Relaxed surfaces of Ti2InN (P63/mmc)

Miller indices refer to the conventional cell with roughly a = 3.1 Å, c = 14.0 Å. A slab's termination, or an adsorbate's site, needn't be the most stable one. Unless it was free, the lattice is the bulk crystal's, which may come from another functional.

A (10-10) slab with OH added as an adsorbate (HIn16N16OTi32), relaxed in RPBE with the first 32 atoms held:
66
Lattice="6.2326 0 0 0 14.1655 0 0 0 26.3948" pbc="T T F"
In 1.558 3.541 6.02
In 4.674 3.541 6.02
Ti 0 1.183 7.225
Ti 3.116 1.183 7.225
Ti 0 5.9 7.225
Ti 3.116 5.9 7.225
N 1.558 0.019 7.876
N 4.674 0.019 7.876
N 1.558 7.063 7.876
N 4.674 7.063 7.876
Ti 0 8.095 8.818
Ti 3.116 8.095 8.818
Ti 0 13.153 8.818
Ti 3.116 13.153 8.818
In 0 3.541 8.879
In 3.116 3.541 8.879
In 1.558 10.624 9.332
In 4.674 10.624 9.332
Ti 1.558 1.158 9.761
Ti 4.674 1.158 9.761
Ti 1.558 5.925 9.761
Ti 4.674 5.925 9.761
N 0 0.02 10.626
N 3.116 0.02 10.626
N 0 7.063 10.626
N 3.116 7.063 10.626
Ti 1.558 8.189 11.487
Ti 4.674 8.189 11.487
Ti 1.558 13.059 11.487
Ti 4.674 13.059 11.487
In 1.558 3.541 11.687
In 4.674 3.541 11.687
In 0 10.623 12.221
In 3.116 10.629 12.229
Ti 0 1.106 12.401
Ti 3.116 1.098 12.411
Ti 0 5.978 12.406
Ti 3.116 5.975 12.404
N 1.558 7.107 13.265
N 4.675 7.107 13.265
N 1.56 14.132 13.272
N 4.673 14.132 13.272
Ti 0 8.262 14.145
Ti 3.116 8.252 14.139
Ti 0 13.006 14.131
Ti 3.116 13.016 14.177
In 0 3.528 14.538
In 3.116 3.546 14.536
Ti 1.583 1.028 15.049
Ti 4.65 1.028 15.049
Ti 1.553 6.042 15.046
Ti 4.679 6.042 15.046
In 1.558 10.667 15.083
In 4.674 10.667 15.083
N 0 0.05 15.868
N 3.116 7.048 15.989
N 0 7.065 15.997
N 3.116 14.154 16.045
Ti 1.584 8.206 16.652
Ti 4.648 8.207 16.652
Ti 1.465 13.1 16.825
Ti 4.767 13.101 16.825
In 0 10.344 17.885
In 3.116 10.638 17.928
O 0.001 13.518 18.288
H 0.003 13.03 19.126

A (10-10) slab with OH added as an adsorbate (HIn16N16OTi32), relaxed in RPBE with the first 32 atoms held:
66
Lattice="6.2326 0 0 0 14.1655 0 0 0 26.3948" pbc="T T F"
In 1.558 3.541 6.02
In 4.674 3.541 6.02
Ti 0 1.183 7.225
Ti 3.116 1.183 7.225
Ti 0 5.9 7.225
Ti 3.116 5.9 7.225
N 1.558 0.019 7.876
N 4.674 0.019 7.876
N 1.558 7.063 7.876
N 4.674 7.063 7.876
Ti 0 8.095 8.818
Ti 3.116 8.095 8.818
Ti 0 13.153 8.818
Ti 3.116 13.153 8.818
In 0 3.541 8.879
In 3.116 3.541 8.879
In 1.558 10.624 9.332
In 4.674 10.624 9.332
Ti 1.558 1.158 9.761
Ti 4.674 1.158 9.761
Ti 1.558 5.925 9.761
Ti 4.674 5.925 9.761
N 0 0.02 10.626
N 3.116 0.02 10.626
N 0 7.063 10.626
N 3.116 7.063 10.626
Ti 1.558 8.189 11.487
Ti 4.674 8.189 11.487
Ti 1.558 13.059 11.487
Ti 4.674 13.059 11.487
In 1.558 3.541 11.687
In 4.674 3.541 11.687
In 0.007 10.623 12.206
In 3.11 10.623 12.206
Ti 3.117 1.108 12.409
Ti 6.232 1.107 12.409
Ti 0.002 5.984 12.412
Ti 3.115 5.984 12.412
N 1.558 7.121 13.275
N 4.675 7.112 13.27
N 1.558 14.148 13.266
N 4.674 14.14 13.269
Ti 3.118 8.232 14.143
Ti 6.231 8.232 14.143
Ti 0.004 12.996 14.138
Ti 3.112 12.996 14.138
In 0.002 3.552 14.558
In 3.115 3.552 14.558
In 4.674 10.623 15.003
Ti 1.558 1.029 15.064
Ti 4.674 1.027 15.064
Ti 1.559 6.092 15.075
Ti 4.675 6.063 15.071
In 1.558 10.554 15.079
N -0.001 0 16.004
N 3.117 0 16.003
N 3.119 7.123 15.992
N 6.232 7.123 15.99
Ti 4.677 8.28 16.656
Ti 1.559 13.01 16.658
Ti 4.674 12.999 16.651
Ti 1.558 8.053 17.057
In 3.132 10.661 17.848
In 6.216 10.666 17.848
O 1.555 7.254 18.719
H 1.539 7.585 19.627
